Relaxed structures from a DFT study of Te on O's site in Ga2O3 (C2/m)

They can include metastable forms and reference structures, such as a clean host or a free molecule. Learned potentials proposed many of the starting structures, and made any amorphous part.

A periodic cell (Ga68O101Te), relaxed in r2SCAN:
170
Lattice="-3.3555 -4.5596 -11.2827 -1.3864 -12.1589 5.6413 -10.8701 6.0794 -5.6413" pbc="T T T"
Ga -13.739 1.516 -15.831
Ga -13.516 -1.527 -15.235
Te -12.561 1.513 -13.701
O -13.06 -4.616 -13.48
O -13.094 -1.628 -13.45
Ga -10.198 -3.044 -12.933
Ga -10.196 0.004 -12.918
O -9.195 -4.563 -12.656
O -9.202 -1.53 -12.641
Ga -13.423 -6.117 -12.313
Ga -13.418 -3.127 -12.318
Ga -13.502 -0.18 -12.152
O -5.382 -4.556 -11.658
O -11.519 -6.09 -11.643
O -11.526 -3.074 -11.62
O -11.463 -0.097 -11.506
O -13.57 -7.622 -10.92
O -7.45 -6.065 -10.928
O -13.586 -4.584 -10.916
O -7.461 -3.05 -10.929
O -13.598 -1.581 -10.856
Ga -11.601 -10.639 -10.299
Ga -11.649 -7.577 -10.269
Ga -5.618 -6.11 -10.234
Ga -11.682 -4.557 -10.228
Ga -5.622 -3.013 -10.246
Ga -11.65 -1.528 -10.176
Ga -11.696 1.521 -10.167
O -3.726 -6.161 -10.026
O -9.734 -7.575 -9.949
O -9.771 -4.553 -9.901
O -9.783 1.517 -9.862
O -9.75 -1.53 -9.849
Ga -8.779 -9.105 -9.616
Ga -8.776 -6.064 -9.616
Ga -8.772 -3.046 -9.6
Ga -8.776 0.004 -9.6
O -11.829 -12.195 -9.129
O -11.837 -9.082 -9.136
O -5.944 -7.623 -9.07
O -12.027 -6.075 -9.086
O -5.892 -4.559 -9.088
O -12.029 -3.046 -9.058
O -5.949 -1.5 -9.081
O -12.047 -0.008 -9.016
O -12.041 3.06 -9.024
O -8.336 -12.156 -7.853
O -8.292 -6.076 -7.855
O -8.324 -9.119 -7.845
O -8.287 -3.039 -7.835
O -8.311 0.01 -7.824
Ga -5.457 -10.67 -7.295
Ga -11.578 -9.12 -7.287
Ga -5.471 -7.641 -7.304
Ga -11.572 -6.075 -7.312
Ga -5.44 -4.563 -7.311
Ga -11.56 -3.04 -7.289
Ga -5.481 -1.482 -7.311
Ga -11.561 0.007 -7.261
Ga -11.563 3.059 -7.261
O -4.46 -12.188 -7.009
O -10.577 -10.637 -6.981
O -4.469 -9.153 -6.997
O -10.578 -7.589 -7.014
O -4.494 -6.114 -7.001
O -10.565 -4.56 -7.021
O -4.501 -3.008 -7.007
O -10.57 -1.52 -6.993
O -10.576 1.534 -6.978
O -10.565 4.597 -7.03
Ga -8.686 -13.669 -6.705
Ga -8.682 -10.639 -6.688
Ga -8.673 -7.598 -6.701
Ga -8.654 -4.56 -6.697
Ga -8.667 -1.515 -6.68
Ga -8.674 1.529 -6.664
Ga -2.641 -2.868 -6.529
O -6.815 -13.662 -6.023
O -6.796 -10.646 -5.999
O -6.794 -7.615 -6
O -12.905 -6.053 -6.008
O -6.769 -4.558 -6.004
O -6.789 -1.504 -5.985
O -6.783 1.527 -5.995
O -12.847 -9.032 -5.879
O -8.849 -12.157 -5.282
O -8.846 -9.116 -5.285
O -8.819 -6.07 -5.322
O -8.83 -3.038 -5.287
O -8.84 0.006 -5.266
O -8.826 3.062 -5.265
O -2.709 -4.562 -5.189
O -2.73 -1.47 -5.236
Ga -6.961 -12.15 -4.605
Ga -6.966 -9.12 -4.601
Ga -13.039 -7.594 -4.571
Ga -6.943 -6.079 -4.613
Ga -6.943 -3.038 -4.603
Ga -6.956 -0.001 -4.577
Ga -6.914 3.014 -4.616
O -5.115 -15.123 -4.4
O -5.051 -12.158 -4.269
O -5.059 -9.126 -4.263
O -5.039 -6.086 -4.266
O -11.16 -4.549 -4.282
O -5.036 -3.043 -4.261
O -11.17 -1.52 -4.261
O -5.045 0 -4.256
O -11.143 -7.58 -4.236
O -11.169 1.515 -4.246
Ga -4.042 -13.674 -3.971
Ga -4.062 -10.641 -3.981
Ga -10.178 -9.12 -3.986
Ga -10.151 -6.062 -4.036
Ga -10.169 -3.03 -3.995
Ga -10.177 -0.003 -3.966
Ga -4.082 -7.614 -3.931
Ga -4.059 -4.567 -3.928
Ga -4.074 -1.518 -3.94
O -7.299 -7.594 -3.455
O -7.286 -4.558 -3.457
O -7.32 -10.635 -3.44
O -7.298 -1.527 -3.433
O -7.298 1.515 -3.427
O -9.621 -6.073 -2.3
O -3.615 -13.58 -2.188
O -3.567 -10.592 -2.219
O -9.694 -9.132 -2.212
O -3.566 -7.588 -2.185
O -3.577 -4.566 -2.174
O -9.693 -3.039 -2.225
O -3.567 -1.518 -2.189
O -3.571 1.515 -2.205
Ga -6.845 -10.618 -1.67
Ga -6.809 -7.589 -1.694
Ga -6.799 -4.558 -1.693
Ga -6.831 -1.522 -1.663
O -5.857 -12.134 -1.369
O -5.831 -9.112 -1.4
O -5.814 -6.077 -1.406
O -11.954 -4.588 -1.41
O -5.821 -3.033 -1.397
Ga -3.931 -12.08 -1.058
Ga -10 -7.587 -1.136
Ga -10.001 -4.574 -1.136
Ga -3.928 -9.097 -1.04
Ga -3.92 -6.076 -1.016
Ga -3.924 -3.047 -1.039
Ga -3.933 0.003 -1.049
O -2.03 -9.113 -0.354
O -8.139 -7.597 -0.401
O -8.135 -4.556 -0.404
O -2.058 -3.057 -0.355
O -2.032 -6.083 -0.329
O -10.181 -6.077 0.154
O -4.09 -10.629 0.342
O -4.085 -7.607 0.362
O -4.086 -4.561 0.366
Ga -2.191 -10.626 1.017
Ga -2.207 -7.605 1.063
Ga -2.204 -4.573 1.057
O -6.382 -9.151 1.334
O -6.36 -6.078 1.316
Ga -5.41 -10.657 1.661
Ga -5.434 -7.617 1.658
O -2.584 -12.145 2.163
O -2.56 -9.133 2.207
O -2.567 -6.093 2.218
Ga -2.126 -12.157 3.912
Ga -2.098 -9.146 3.985
